Relaxed structures from a DFT study of the aqueous cleavage of the W-O bond of WO2(OH)-OWO2OH (a cluster model of WO3) by OH⁻; no further explicit waters, hydrolysis

They can include metastable forms and fragments. Learned potentials proposed many of the starting structures.

The reactants' complex (3 H, 8 O and 2 W atoms, charge -1, singlet), relaxed in B3LYP-D4 in a continuum of water:
13
pbc="F F F"
O -1.911 2.582 -0.771
W -1.871 1.039 0.067
O -3.397 0.813 0.906
O -1.678 -0.253 -1.123
O -0.399 1.017 1.321
W 1.163 0.01 1.596
O 2.219 0.821 2.708
O 0.731 -1.532 2.269
O 2.079 -0.238 0.001
O 0.704 -1.402 -1.831
H -0.183 -0.996 -1.657
H 1.598 -0.742 -0.758
H 0.945 -1.119 -2.727

The products' complex (3 H, 8 O and 2 W atoms, charge -1, singlet), relaxed in B3LYP-D4 in a continuum of water:
13
pbc="F F F"
O 0.655 2.15 -2.992
W 0.364 1.162 -1.573
O 1.105 2.017 -0.046
O 1.111 -0.436 -1.77
O -1.382 0.939 -1.329
W -0.376 -1.162 1.528
O -0.708 -2.188 2.884
O 0.671 -2.083 0.284
O -1.98 -0.635 0.728
O 0.494 0.255 2.065
H 0.935 -1.534 -0.521
H -1.863 -0.002 -0.052
H 0.972 1.516 0.796
